Relaxed point defects in KNbO3 (P4mm)

Each is one defect in a periodic cell, named by the atoms that it adds and removes. Nearby atoms may have rearranged, and its site needn't be the most stable one. Unless it was free, the lattice is the bulk crystal's, which may come from another functional.

One O vacancy (K12Nb12O35, charge +2), loosely relaxed in r2SCAN:
59
Lattice="-3.9754 -7.9507 -4.1073 3.9754 -7.9507 4.1073 -7.9507 3.9754 4.1073" pbc="T T T"
O -3.934 -5.96 -2.054
Nb -1.978 -9.937 -1.962
O -1.991 -7.891 -2.022
Nb -5.967 -5.954 -1.972
O -1.992 -4.025 -2.023
O -2 -9.951 -0.087
K -3.976 -7.949 -0.056
O -5.969 -5.976 -0.096
O -2.002 -1.976 -0.088
K -3.943 -11.93 -0.012
K -7.921 -3.977 -0.032
K -4.012 -3.964 -0.031
Nb -9.941 -1.988 1.674
Nb -5.961 -9.94 1.808
O -5.967 -7.96 1.928
O -1.988 -7.899 1.874
O -3.933 -5.965 1.905
O -0.035 -5.962 1.895
O -5.965 -3.983 1.949
O -1.99 -4.021 1.854
Nb -1.981 -1.989 1.949
O -1.984 -11.92 1.96
O -3.989 -9.926 1.953
O 0.001 -9.941 1.959
O -7.945 -5.95 1.986
O -3.979 -1.999 1.965
O -0.011 -1.987 1.977
O -5.97 0.007 1.984
O -1.983 -0.015 1.955
Nb -1.986 -9.927 2.115
Nb 1.99 -9.938 2.075
Nb -5.956 -5.959 2.108
Nb 1.984 -5.957 2.123
O -7.997 -1.987 2.056
Nb -5.967 -1.979 2.141
Nb -1.982 -5.962 2.279
O -5.965 -9.928 3.957
O -2.015 -9.905 3.996
O -5.935 -6.008 4.012
O 1.982 -5.976 4.003
O -5.95 -2.002 4.012
O -2.001 -2.029 3.984
K -3.969 -7.953 4.081
K 0.001 -7.953 4.119
K -7.974 -7.937 4.057
O -1.991 -5.954 4.095
K -7.934 -3.987 4.088
K -4.009 -3.978 4.091
K -7.932 -0.005 4.086
K -3.989 0.008 4.085
O -5.974 2.028 4.064
O -3.982 -5.972 6.104
O 0.001 -5.961 6.105
O -5.975 -3.995 6.069
O -1.994 -3.971 6.08
O -3.986 -1.991 6.068
O -5.971 0.007 6.077
Nb -1.987 -5.958 6.3
K -3.999 -3.974 8.158

One Nb vacancy (K12Nb11O36, charge -5), loosely relaxed in r2SCAN:
59
Lattice="-3.9754 -7.9507 -4.1073 3.9754 -7.9507 4.1073 -7.9507 3.9754 4.1073" pbc="T T T"
O -4.082 -5.951 -2.126
Nb -2.016 -9.897 -2.045
Nb -5.882 -5.957 -1.98
O -1.963 -9.995 -0.091
K -3.869 -7.862 -0.126
K -0.111 -7.866 -0.106
O -5.984 -5.939 -0.055
K -3.874 -4.061 -0.109
O -1.973 -1.931 -0.072
K -8.046 -3.916 0.04
K -11.816 -3.883 0.065
O -1.988 -5.964 0.165
O -3.949 -9.913 1.869
O -5.912 -7.924 1.876
O -9.919 -4.12 1.945
O -5.918 -4.004 1.93
O -7.855 -2.003 1.93
O -3.945 -2.016 1.882
O -0.017 -2.042 1.943
O -2.025 -11.913 1.956
Nb -5.954 -9.926 2.046
O -0.013 -9.879 1.965
O -2.01 -7.976 2.038
O -7.934 -6.038 1.971
Nb -2.003 -5.969 1.985
O -1.998 -3.964 2.05
O -5.924 -0.012 1.961
O -2.027 0.007 1.963
Nb 2.006 -9.98 2.098
Nb -1.985 -9.946 2.078
Nb -5.986 -5.966 2.1
O -3.999 -5.973 2.069
O 0.003 -5.968 2.073
Nb 1.986 -5.965 2.109
Nb -6.059 -2 2.093
Nb -2.033 -1.983 2.059
O -5.934 -9.902 3.845
O -1.981 -9.985 3.986
O 2.019 -5.96 4.016
O -6.005 -5.944 4.01
O -5.955 -2.014 4.005
O -1.994 -1.935 3.956
K -8.032 -0.085 4.001
O -5.966 1.968 3.982
K -0.013 -7.939 4.083
O -2.018 -5.993 4.109
K -3.983 -3.98 4.078
K 0.003 -3.987 4.061
K -4.003 0.011 4.065
K -7.859 -8.034 4.184
K -4.04 -8.01 4.16
O -1.955 -3.953 6.01
O -5.974 -3.918 5.994
O -3.965 -1.97 6.025
O -5.978 -0.061 5.978
O -5.945 -7.806 6.066
Nb -1.955 -5.962 6.116
O -3.968 -5.878 6.093
O -0.021 -5.939 6.056

One interstitial O atom (K12Nb12O37, charge -2), loosely relaxed in r2SCAN:
61
Lattice="-3.9754 -7.9507 -4.1073 3.9754 -7.9507 4.1073 -7.9507 3.9754 4.1073" pbc="T T T"
O -3.96 -7.091 -2.075
O -3.96 -4.88 -2.073
Nb -2.038 -9.893 -2.014
Nb -5.645 -5.988 -2.01
Nb -2.299 -5.989 -2.001
O -1.884 -13.936 -0.072
O -1.986 -9.949 -0.103
O -5.842 -5.979 -0.119
O -2.062 -5.989 -0.114
O -1.979 -2.016 -0.093
K -0.038 -7.958 0.009
K -7.919 -4.012 -0.026
K -0.019 -4.006 0.006
K -3.963 -8.058 0.19
K -3.965 -3.909 0.193
O -7.901 -6.028 1.919
O -9.704 -4.033 1.937
O -5.937 -0.026 1.947
O -2.171 -11.902 1.954
O 0.024 -9.977 1.972
O -5.947 -7.968 1.968
O -1.954 -7.958 1.977
O -3.949 -5.975 2.028
O 0.029 -5.978 1.991
O -5.975 -3.997 1.965
O -1.943 -4.001 1.976
O -3.977 -2.052 2.037
O -7.965 -1.996 1.983
O 0.02 -1.98 1.961
O -2.171 -0.052 1.968
Nb -5.944 -9.964 2.136
Nb -1.935 -10.013 2.134
O -3.982 -9.906 2.06
Nb -5.986 -5.973 2.108
Nb -1.991 -5.979 2.128
Nb 2.001 -5.981 2.114
Nb -6.092 -2.003 2.131
Nb -2.052 -1.95 2.136
K -7.966 -7.859 3.909
O -6.066 -9.957 4.042
O -1.961 -9.963 4.034
O -5.972 -5.972 4.003
O -1.948 -5.983 4.024
O -5.991 -2.007 4.027
O -1.952 -2.016 4.037
O -5.947 1.943 4.002
K -3.956 -7.977 4.105
K 0.021 -7.976 4.097
K -3.974 -3.989 4.106
K 0.018 -3.992 4.092
K -3.964 -0.01 4.088
O -3.919 -5.929 6.047
O -3.951 -2.009 6.029
O -5.737 -7.939 6.064
O 0.059 -5.988 6.094
O -5.947 -3.98 6.063
O -1.932 -3.984 6.071
O -5.938 -0.023 6.062
Nb -5.892 -6.044 6.215
Nb -1.843 -5.996 6.206
K -3.962 -4.112 8.014

One interstitial O atom (K12Nb12O37, charge -1, atomic moments summing to 0.9 μB), loosely relaxed in r2SCAN:
61
Lattice="-3.9754 -7.9507 -4.1073 3.9754 -7.9507 4.1073 -7.9507 3.9754 4.1073" pbc="T T T"
O -3.966 -6.946 -2.095
O -3.947 -5.016 -2.089
Nb -2.027 -9.908 -2.001
Nb -5.803 -5.983 -2.001
Nb -2.147 -5.99 -1.993
O -1.985 -9.95 -0.102
O -5.876 -5.979 -0.121
O -2.028 -5.988 -0.116
O -1.981 -2.017 -0.095
K -0.014 -7.972 0.018
K -7.925 -4.003 -0.016
K -0.003 -3.996 0.014
K -3.965 -8.041 0.163
K -3.964 -3.925 0.167
O -7.903 -6.021 1.933
O -2.166 -11.913 1.953
O 0.021 -10.028 1.971
O -3.979 -9.908 2.039
O -5.945 -7.967 1.963
O -1.944 -7.966 1.972
O -3.943 -5.976 2.003
O 0.026 -5.978 1.983
O -9.711 -4.015 1.955
O -5.967 -3.997 1.964
O -1.937 -3.995 1.973
O -3.981 -2.051 2.025
O -7.959 -1.996 1.979
O 0.021 -1.929 1.962
O -5.934 -0.024 1.951
O -2.167 -0.046 1.965
Nb -5.943 -9.962 2.134
Nb -1.95 -9.999 2.135
Nb 2.045 -10.008 2.115
Nb -5.982 -5.976 2.123
Nb -1.985 -5.981 2.137
Nb 1.997 -5.982 2.118
Nb -6.058 -2.006 2.135
Nb -2.045 -1.968 2.138
K -7.961 -7.877 3.922
O -6.037 -9.96 4.036
O -1.964 -9.965 4.028
O -5.959 -5.979 4.011
O -1.955 -5.987 4.024
O 2.063 -5.985 4.028
O -5.985 -2.008 4.024
O -1.961 -2.011 4.029
O -5.942 1.956 4.004
K -3.95 -7.976 4.101
K 0.011 -7.981 4.093
K -3.972 -3.99 4.109
K 0.007 -3.987 4.089
K -3.971 -0.016 4.1
O -3.958 -2.008 6.044
O -5.738 -7.95 6.07
O 0.056 -5.988 6.09
O -3.921 -5.934 6.06
O -5.955 -3.993 6.066
O -1.935 -3.986 6.063
O -5.951 -0.012 6.065
Nb -1.889 -5.992 6.215
K -3.964 -4.092 8.029

One interstitial K atom (K13Nb12O36, charge +1), loosely relaxed in r2SCAN:
61
Lattice="-3.9754 -7.9507 -4.1073 3.9754 -7.9507 4.1073 -7.9507 3.9754 4.1073" pbc="T T T"
Nb -1.926 -9.934 -1.94
Nb -5.969 -5.915 -1.91
Nb -1.923 -5.937 -1.914
O -3.972 -5.784 -1.891
O -1.932 -9.897 -0.083
O -1.929 -5.975 -0.06
O -6.047 -5.947 -0.057
O -2.113 -2.124 -0.137
K -3.973 -11.901 0.014
K -7.932 -7.945 -0.004
K -3.946 -7.922 -0.019
K -3.978 -3.957 0.033
K -7.973 -3.946 0.009
K 0.019 -14.659 0.06
O -10.075 -3.945 1.841
O -3.94 -9.902 1.873
O 0.005 -9.924 1.923
O -7.924 -9.826 1.911
O -5.937 -7.896 1.904
O 0.007 -5.948 1.903
O -5.925 -3.959 1.943
O -5.938 -0.025 1.899
O -1.843 0.021 1.871
O -2.014 -11.902 1.972
O -1.962 -7.933 1.977
O -3.954 -5.952 1.964
O -7.936 -5.89 2.025
O -2 -3.971 1.976
O -7.937 -2.012 2.014
O -3.952 -1.95 1.991
Nb 1.966 -9.96 2.07
Nb -5.897 -9.879 2.062
Nb -1.98 -9.912 2.136
Nb -5.925 -5.932 2.123
Nb -1.973 -5.943 2.133
Nb 1.967 -5.919 2.064
O 0.009 -2.122 2.145
Nb -5.927 -1.975 2.108
Nb -1.986 -1.985 2.157
O -5.766 -9.792 3.944
O 1.844 -5.802 3.943
O -5.792 1.869 3.948
O -1.99 -9.94 4.015
O -5.955 -5.945 4.015
O -1.936 -5.944 4.015
O -5.955 -1.985 4.003
O -2.013 -1.969 4.023
K -3.932 -7.927 4.095
K 0.064 -7.947 4.087
K -7.938 -7.81 4.094
K -7.904 -3.963 4.122
K -3.965 -3.966 4.147
K -7.926 -0.082 4.093
K -7.929 2.861 4.109
O -5.943 -7.966 6.027
O -3.951 -6.058 6.001
O 0.036 -5.988 6.031
O -5.932 0.047 6.027
O -2.02 -3.966 6.139
Nb -1.927 -5.979 6.162
O -5.874 -3.969 6.152

One interstitial Nb atom (K12Nb13O36, charge +5), loosely relaxed in r2SCAN:
61
Lattice="-3.9754 -7.9507 -4.1073 3.9754 -7.9507 4.1073 -7.9507 3.9754 4.1073" pbc="T T T"
Nb -6.072 -5.905 -1.989
O -3.977 -6.334 -1.928
Nb -1.958 -5.916 -1.925
Nb -3.979 -8.374 -1.65
O -2.58 -9.569 -0.564
O -5.359 -9.535 -0.562
O -2.171 -2.038 -0.163
O -5.98 -6.009 -0.085
K -3.943 -11.846 -0.02
K -0.081 -7.982 -0.019
O -1.986 -6.028 -0.042
K -4.025 -4.084 -0.02
K -7.959 -3.963 -0.004
O -5.887 -2.055 -0.017
K -3.927 -7.761 0.794
O 0.007 -1.85 1.279
O -10.083 -3.964 1.745
O -1.842 0.002 1.71
O -0.055 -9.943 1.821
Nb -9.736 -6.115 1.811
Nb -2.177 -2.155 1.806
O -1.904 -11.935 1.93
O -5.97 -0.017 1.95
O 1.867 -11.98 1.974
Nb 1.878 -9.931 1.991
O 0.038 -5.945 2.004
O -5.992 -3.964 1.979
O -1.888 -3.986 1.989
O -7.992 -2.042 1.968
O -3.944 -9.955 2.076
O -1.896 -7.965 2.116
O -5.998 -7.935 2.055
Nb 2.016 -6.009 2.123
O -7.918 -5.947 2.078
O -3.926 -5.814 2.15
O -4.001 -2.031 2.09
Nb -5.97 -9.88 2.233
Nb -1.872 -5.998 2.192
Nb -5.879 -5.86 2.159
Nb -6.041 -1.938 2.196
Nb -2.003 -9.961 2.282
O -5.801 1.981 3.948
O 2.072 -5.93 3.984
O -6.015 -1.987 4.041
K -3.855 -0.076 4.03
K -7.97 -0.045 4.031
O -6.055 -9.92 4.053
K -7.978 -7.945 4.072
K 0.005 -7.934 4.119
O -5.956 -5.96 4.058
O -1.932 -5.947 4.066
K -3.963 -3.95 4.115
K -3.995 -7.939 4.179
O 0.029 -6.006 6.042
O -1.959 -3.956 6.008
O -3.933 -1.98 5.952
O -5.975 -0.011 6.046
O -3.994 -5.998 6.11
Nb -2.057 -5.924 6.131
O -5.998 -3.998 6.059
K -3.986 -3.909 7.784

O in place of one K atom (K11Nb12O37, charge +1), loosely relaxed in r2SCAN:
60
Lattice="-3.9754 -7.9507 -4.1073 3.9754 -7.9507 4.1073 -7.9507 3.9754 4.1073" pbc="T T T"
O -3.602 -7.575 -2.998
O -3.917 -6.276 -2.393
Nb -1.988 -10.061 -2.034
Nb -6.107 -5.969 -2.033
O -1.969 -9.906 -0.161
O -5.927 -5.951 -0.162
O -2.005 -5.988 -0.187
K -7.973 -3.977 -0.053
O -2.002 -1.991 -0.116
K -3.981 -7.948 -0.029
K -3.99 -3.979 -0.018
O -10.238 -3.921 1.71
O -1.863 -11.97 1.899
O -3.964 -9.97 1.911
O 0.016 -9.921 1.944
O -1.966 -7.963 1.923
O -5.997 -7.94 1.895
O -3.976 -5.978 1.939
O 0.017 -5.962 1.92
O -7.992 -5.835 1.908
O -5.946 -3.967 1.922
O -1.993 -3.992 1.904
O -7.939 -2.065 1.945
O -3.953 -2.015 1.927
O -5.979 -0.006 1.923
O 0.01 -2.076 1.986
O -2.063 -0.011 1.963
Nb -6.011 -9.965 2.12
Nb -2.026 -9.921 2.086
Nb 1.94 -9.863 2.142
Nb -5.958 -5.972 2.093
Nb 1.988 -6.024 2.137
Nb -1.99 -5.933 2.106
Nb -5.852 -1.996 2.104
Nb -1.926 -1.95 2.099
Nb -9.777 -1.837 2.067
O -2.005 -9.958 3.966
O -5.876 -9.851 3.98
K -3.951 -7.923 4.024
O -5.989 -5.98 3.962
O -1.984 -5.958 3.976
O 1.932 -5.983 3.991
O -5.948 -1.985 3.975
O -1.998 -2.005 3.976
O -5.997 1.936 3.995
K -7.947 -7.963 4.063
K -0.046 -7.95 4.093
K -7.944 -3.98 4.076
K -3.971 -3.981 4.074
K -0.029 -3.981 4.09
K -7.94 -0.005 4.111
K -3.975 -0.008 4.079
O -6.038 -7.943 6.048
O -4.012 -6.027 6
O -5.964 -3.975 5.983
O -1.991 -3.982 6.045
O -0.034 -5.937 6.077
O -3.981 -1.963 6.056
O -5.924 -0.02 6.059
Nb -2.113 -5.954 6.243

O in place of one K atom (K11Nb12O37, charge -3), loosely relaxed in r2SCAN:
60
Lattice="-3.9754 -7.9507 -4.1073 3.9754 -7.9507 4.1073 -7.9507 3.9754 4.1073" pbc="T T T"
Nb -2.052 -5.986 -2.083
O -4.03 -5.921 -2.074
Nb -6.001 -5.991 -2
K -3.846 -11.929 -0.122
O -2.021 -9.949 -0.065
O -6.005 -9.79 -0.107
O -6.013 -5.996 -0.092
O -2.018 -5.941 -0.104
O -2.021 -1.969 -0.066
K -0.03 -11.937 -0.015
K -4.005 -7.974 0.007
K -4.023 -3.979 0.013
K -0.036 -3.979 -0.014
K -7.829 -3.967 0.107
O -2.039 -7.971 1.9
O -2.062 0.03 1.944
O -4.05 -13.799 2.026
O -1.992 -11.934 1.959
O -4.058 -10.043 2.03
Nb -2.024 -9.948 2.03
O -0.026 -9.932 1.995
O -5.985 -7.962 2.019
Nb -9.993 -5.955 1.974
O -7.976 -5.959 2.016
O -3.993 -5.959 1.953
O -0.009 -5.98 1.964
O -9.937 -3.974 2.02
O -5.977 -3.964 1.985
O -1.997 -3.963 2.002
O -7.979 -1.965 1.997
O -3.985 -1.985 1.957
O -0.026 -1.998 2.022
O -5.978 0.027 2.005
O 1.969 -11.881 2.053
Nb -6.005 -6.055 2.136
Nb -2.021 -5.971 2.091
Nb 1.982 -5.996 2.139
Nb -2.025 -1.975 2.146
Nb -6.01 -1.892 2.103
Nb -6.033 -10.279 2.186
Nb 1.97 -9.932 2.168
O -6.227 -11.939 3.283
O -2.016 -9.911 3.982
O -2.018 -6.094 3.961
O -5.99 -5.991 4.04
O 1.936 -5.991 4.033
K -4.172 -3.979 3.972
O -5.984 -1.962 4.022
O -5.978 -9.727 4.143
K -3.994 -7.954 4.1
K -0.058 -7.935 4.126
K -7.982 -3.978 4.065
K -4.011 -0.012 4.119
O -5.966 1.774 4.142
O -2.01 -3.974 5.157
O -6.026 -3.977 6.023
O -3.984 -5.947 6.06
O -3.984 -2.014 6.066
O -5.956 -0.041 6.148
Nb -2.061 -5.629 6.257

O in place of one Nb atom (K12Nb11O37, charge -1), loosely relaxed in r2SCAN:
60
Lattice="-3.9754 -7.9507 -4.1073 3.9754 -7.9507 4.1073 -7.9507 3.9754 4.1073" pbc="T T T"
O -4.127 -5.978 -2.112
Nb -1.908 -9.927 -1.959
Nb -5.914 -5.961 -1.984
O -1.747 -5.964 -0.415
O -1.953 -10.018 -0.055
K -3.903 -7.887 -0.108
O -6.05 -5.941 -0.073
K -3.919 -4.022 -0.123
O -1.989 -1.922 -0.073
K -3.96 -11.934 -0.002
K -8.03 -3.931 0.016
K -11.828 -3.877 0.069
O -2.011 -4.013 1.839
O -3.968 -9.883 1.861
O -5.916 -7.921 1.875
O -2.026 -7.891 1.858
O -3.955 -5.9 1.86
O -0.043 -5.949 1.948
O -6.102 -3.94 1.908
O -4.005 -2.038 1.93
O -6.113 -0.045 1.946
O -2.084 -11.9 2.003
O -0.045 -9.88 2
O -7.916 -6.053 1.993
O -9.903 -4.119 2.015
Nb -1.873 -1.986 2.043
O 0.014 -2.035 1.978
O -2.067 -0.039 1.976
Nb 2.001 -9.959 2.109
Nb -5.959 -9.937 2.054
Nb -2.011 -9.943 2.092
Nb -5.941 -5.981 2.062
Nb 1.998 -5.96 2.116
O -8.193 -1.985 2.072
Nb -5.83 -1.996 2.084
Nb -1.982 -5.964 2.216
O -9.484 -2.002 2.407
O -5.935 -9.93 3.845
O -2.018 -2.052 3.914
O -2.091 -9.892 4.017
O -2.054 -5.986 4.035
O 1.953 -5.959 4.006
O -5.934 -5.933 3.967
O -5.985 -1.997 3.966
O -5.967 1.958 4.045
K -4.077 -7.99 4.14
K 0.006 -7.958 4.083
K -7.916 -4.009 4.096
K -3.987 -3.974 4.105
K -7.922 0.02 4.076
K -3.966 -0.01 4.088
K -7.865 -8.034 4.189
O -0.112 -6.038 6.018
O -1.979 -3.996 6.029
O -5.991 -3.927 6.044
O -3.99 -1.968 6.02
O -5.985 -0.037 6.046
O -5.977 -7.816 6.098
O -3.993 -5.888 6.082
Nb -1.988 -5.954 6.277

O in place of one Nb atom (K12Nb11O37, charge -3), loosely relaxed in r2SCAN:
60
Lattice="-3.9754 -7.9507 -4.1073 3.9754 -7.9507 4.1073 -7.9507 3.9754 4.1073" pbc="T T T"
O -4.131 -5.975 -2.118
Nb -1.952 -9.962 -1.977
Nb -5.921 -5.952 -1.995
O -1.339 -6.328 -1.325
K -3.857 -7.849 -0.16
O -1.949 -9.998 -0.064
O -6.07 -5.931 -0.08
O -1.798 -5.723 -0.085
K -3.905 -4.033 -0.137
O -1.989 -1.933 -0.067
K -8.062 -3.906 0.064
O -3.966 -9.901 1.822
O -10.041 -4.233 1.798
O -5.911 -7.924 1.864
O -2.043 -7.924 1.88
O -3.983 -5.917 1.861
O -6.077 -3.954 1.911
O -2.051 -3.991 1.942
O -4.032 -2.04 1.919
O -6.005 -0.023 1.895
O -2.06 -11.896 1.978
Nb -5.953 -9.924 2.041
O -0.045 -9.853 2.013
O -7.934 -6.062 1.994
O -0.013 -5.973 2.031
O -0.041 -2.092 2.003
O -2.073 -0.022 1.968
Nb 2.002 -9.978 2.108
Nb -2.016 -9.94 2.09
Nb -5.956 -5.968 2.055
Nb -1.974 -5.965 2.098
Nb 2.002 -5.972 2.12
Nb -5.944 -1.984 2.112
Nb -1.958 -1.983 2.054
O -8.019 -1.785 2.206
O -5.913 -9.931 3.835
O -2.051 -1.998 3.937
O -2.113 -9.916 4.004
O -2.056 -6.001 3.97
O 1.991 -5.954 4.016
O -5.944 -5.928 3.956
O -5.926 -2.005 3.991
O -5.943 1.913 3.965
K -7.882 -11.835 4.142
K -0.014 -7.956 4.082
K -7.916 -4.023 4.123
K -3.984 -3.978 4.077
K 0.001 -3.988 4.072
K -3.98 -0.005 4.069
K -7.934 0.065 4.081
K -7.857 -8.05 4.188
K -4.084 -7.999 4.163
O -6.011 -7.782 6.013
O -0.073 -5.986 5.963
O -1.97 -3.983 5.99
O -5.972 -3.913 5.993
O -3.973 -1.961 6.042
O -6.008 -0.07 5.963
O -3.97 -5.894 6.065
Nb -1.969 -5.951 6.203

O in place of one Nb atom (K12Nb11O37, charge -5), loosely relaxed in r2SCAN:
60
Lattice="-3.9754 -7.9507 -4.1073 3.9754 -7.9507 4.1073 -7.9507 3.9754 4.1073" pbc="T T T"
O -4.112 -5.959 -2.166
Nb -2.033 -9.922 -2.024
Nb -5.902 -5.965 -1.992
O -1.595 -6.022 -0.993
O -1.982 -9.961 -0.079
K -3.882 -7.868 -0.13
K -0.09 -7.898 -0.082
O -5.982 -5.948 -0.059
K -3.893 -4.056 -0.121
O -1.97 -1.965 -0.076
K -11.857 -3.888 0.041
K -8.044 -3.94 -0.005
O -2.096 -5.948 0.287
O -7.775 -2.009 1.685
O -9.942 -4.176 1.809
O -2.015 -11.913 1.947
O -3.961 -9.936 1.9
O -0.016 -9.832 1.945
O -5.902 -7.924 1.883
O -5.908 -4.014 1.915
O -0.028 -2.062 1.947
O -3.938 -2.032 1.876
O -5.898 -0.009 1.942
Nb -5.99 -9.927 2.046
O -7.958 -6.057 1.965
O -0.026 -5.984 2.048
O -2.045 0.001 1.962
Nb 1.978 -9.969 2.086
Nb -2 -9.945 2.078
O -2.046 -7.974 2.079
Nb -6.02 -5.964 2.094
O -4.026 -5.967 2.142
Nb 1.933 -5.966 2.087
O -2.006 -3.965 2.11
Nb -6.027 -2.003 2.055
Nb -2.03 -1.997 2.06
Nb -2.072 -5.974 2.166
O -5.977 -9.909 3.839
O -1.891 -10.008 3.965
O 1.975 -5.964 4.002
O -6.048 -5.908 3.996
O -6.022 -2.014 3.983
O -1.987 -1.918 3.962
K -8.048 -0.092 4.002
O -5.999 1.907 3.986
K -4.076 -8.006 4.14
K -0.003 -7.949 4.089
O -1.988 -6 4.114
K -4.013 -3.959 4.092
K -0.009 -3.984 4.089
K -4.004 -0.007 4.062
K -7.896 -8.038 4.159
O -5.991 -7.774 5.962
O -1.99 -3.969 6.017
O -5.943 -3.915 5.99
O -3.987 -1.952 6.005
O -5.989 -0.064 5.971
O -3.97 -5.907 6.06
O -0.043 -5.915 6.074
Nb -1.979 -5.971 6.186

O in place of one Nb atom (K12Nb11O37, charge -2, atomic moments summing to 0.9 μB), loosely relaxed in r2SCAN:
60
Lattice="-3.9754 -7.9507 -4.1073 3.9754 -7.9507 4.1073 -7.9507 3.9754 4.1073" pbc="T T T"
O -4.124 -5.976 -2.11
Nb -1.907 -9.952 -1.952
Nb -5.915 -5.961 -1.985
O -1.747 -5.964 -0.313
K -3.883 -7.88 -0.123
O -6.064 -5.944 -0.077
K -3.893 -4.034 -0.137
O -1.988 -1.907 -0.059
O -1.947 -10.031 -0.041
K -8.039 -3.924 0.045
K -11.824 -3.878 0.071
O -3.966 -9.894 1.844
O -3.959 -5.912 1.843
O -5.908 -7.926 1.873
O -2.044 -7.901 1.88
O -9.964 -4.196 1.929
O -6.071 -3.95 1.897
O -2.037 -4.008 1.861
O -4.022 -2.026 1.922
O -6.082 -0.031 1.929
O -2.072 -11.901 2.01
O -0.053 -9.846 2.018
O -7.912 -6.076 2.002
O -0.044 -5.951 1.99
O -0.005 -2.076 1.996
O -2.062 -0.036 1.983
Nb -5.945 -9.935 2.057
Nb -2.003 -9.942 2.097
Nb 2.009 -9.931 2.121
Nb -5.931 -5.975 2.062
Nb 2.011 -5.958 2.125
O -8.138 -1.985 2.12
Nb -5.868 -1.995 2.089
Nb -1.893 -1.991 2.05
Nb -1.976 -5.967 2.19
O -9.472 -1.996 2.478
O -5.927 -9.931 3.848
O -2.037 -2.043 3.924
O -2.102 -9.899 4.016
O -2.067 -5.982 4.018
O 1.964 -5.958 4.019
O -5.926 -5.914 3.953
O -5.964 -1.995 3.965
O -5.957 1.931 4.023
K -0.001 -7.953 4.091
K -7.933 -4 4.077
K -3.986 -3.967 4.1
K 0.012 -3.986 4.106
K -7.945 0.011 4.059
K -3.966 -0.016 4.087
K -7.854 -8.035 4.192
K -4.083 -7.998 4.163
O -6.005 -7.741 6.023
O -0.097 -6.019 5.998
O -1.966 -3.991 6.023
O -6.008 -3.9 5.978
O -3.98 -1.97 6.039
O -6.01 -0.07 5.977
O -3.981 -5.859 6.091
Nb -1.982 -5.957 6.265

O in place of one Nb atom (K12Nb11O37, charge -4, atomic moments summing to 0.9 μB), loosely relaxed in r2SCAN:
60
Lattice="-3.9754 -7.9507 -4.1073 3.9754 -7.9507 4.1073 -7.9507 3.9754 4.1073" pbc="T T T"
O -4.128 -5.951 -2.19
Nb -2.004 -9.927 -2.002
Nb -5.911 -5.946 -1.984
O -1.617 -6.213 -0.854
O -1.962 -10.019 -0.075
K -3.928 -7.908 -0.137
O -5.993 -5.945 -0.062
K -4.034 -3.902 -0.108
O -1.948 -1.944 -0.077
K -8.037 -3.911 0.045
O -2.429 -5.764 0.122
K -11.841 -3.883 0.069
O -7.793 -1.975 1.788
O -3.961 -9.902 1.871
O -5.922 -7.94 1.859
O -2.01 -7.927 1.871
O -0.061 -5.983 1.927
O -9.939 -4.165 1.894
O -5.922 -4.007 1.912
O -3.939 -2.024 1.857
O -2.04 -11.89 1.978
Nb -5.956 -9.941 2.043
O -0.011 -9.867 1.965
O -7.936 -6.063 1.983
O -2.007 -4.006 2.024
O -0.022 -2.066 1.962
Nb -2.019 -1.983 2.05
O -5.901 0.01 1.973
O -2.041 -0.003 1.972
Nb 2.003 -9.99 2.096
Nb -1.993 -9.924 2.06
Nb -5.974 -5.98 2.085
O -3.988 -5.99 2.091
Nb 1.992 -5.967 2.086
Nb -6.025 -2 2.087
Nb -1.996 -5.977 2.207
O -5.957 -9.926 3.835
O -1.961 -9.886 3.948
O -2.015 -1.979 3.946
O -5.99 -5.952 3.995
O 1.934 -5.95 3.987
O -5.97 -2.018 3.993
K -8.04 -0.092 4.011
O -5.973 1.95 4.015
K 0.023 -7.951 4.095
O -2.006 -6.033 4.083
K -7.928 -4.024 4.052
K -4.001 -3.971 4.086
K 0.006 -3.974 4.077
K -3.989 -0.01 4.072
K -7.861 -8.043 4.179
K -4.073 -8.02 4.159
O -5.963 -7.806 6.05
O -0.049 -5.924 6.034
O -1.974 -3.976 5.993
O -5.978 -3.919 6.002
O -3.991 -1.966 6.029
O -6.017 -0.069 5.952
O -3.952 -5.893 6.063
Nb -1.969 -5.973 6.238

K in place of one O atom (K13Nb12O35, charge +3), loosely relaxed in r2SCAN:
60
Lattice="-3.9754 -7.9507 -4.1073 3.9754 -7.9507 4.1073 -7.9507 3.9754 4.1073" pbc="T T T"
O -3.929 -5.974 -2.256
O -2.022 -4.076 -2.053
Nb -1.951 -9.934 -1.972
O -2.012 -7.85 -2.041
O -7.922 -5.966 -2.006
Nb -5.926 -5.93 -1.995
O -1.983 -9.905 -0.09
K -4.128 -8.179 -0.126
O -5.782 -5.957 -0.102
K -2.628 -5.896 -0.065
O -2.023 -2.037 -0.089
K -3.899 -11.915 0.003
O -9.962 -5.905 0.022
K -7.861 -3.998 -0.046
K -4.199 -3.691 -0.033
Nb -9.889 -1.998 1.471
Nb -5.98 -9.972 1.738
O -3.992 -9.931 1.87
O -5.978 -7.956 1.874
O -2.02 -7.836 1.874
O -0.044 -5.965 1.949
O -2.02 -4.079 1.89
Nb -1.981 -1.991 1.889
O -1.98 -11.905 1.97
O -0.015 -9.92 1.971
O -7.938 -5.94 1.968
O -5.979 -3.984 1.961
O -8.007 -1.986 2.011
O -4.006 -1.996 1.972
O -0.02 -2.023 1.982
O -1.986 -0.038 1.959
Nb -2.011 -9.875 2.089
Nb -5.922 -5.978 2.099
O -3.925 -5.965 2.115
Nb 1.995 -5.957 2.135
O -5.978 0.006 2.061
Nb -5.971 -1.973 2.174
Nb -1.916 -5.949 2.483
O -5.875 -9.912 3.797
O -2.045 -2.082 3.945
O -2.067 -9.839 3.974
K -7.986 -7.919 4.038
O -5.972 -6.025 4.034
O 1.954 -5.982 4.014
O -5.991 -2.015 4.043
K -3.954 -7.924 4.094
K -7.912 -4.006 4.09
K -4.036 -3.98 4.101
K -7.909 0.016 4.106
K -3.973 0.007 4.082
K 0.026 -7.973 4.15
O -1.9 -5.978 4.27
Nb -5.959 -5.972 6.122
O -3.989 -5.992 6.135
O -5.98 -4.015 6.099
O -2.002 -3.984 6.096
O -3.997 -2 6.072
O -5.965 0.007 6.107
Nb -1.965 -5.959 6.371
K -4.026 -4 8.133
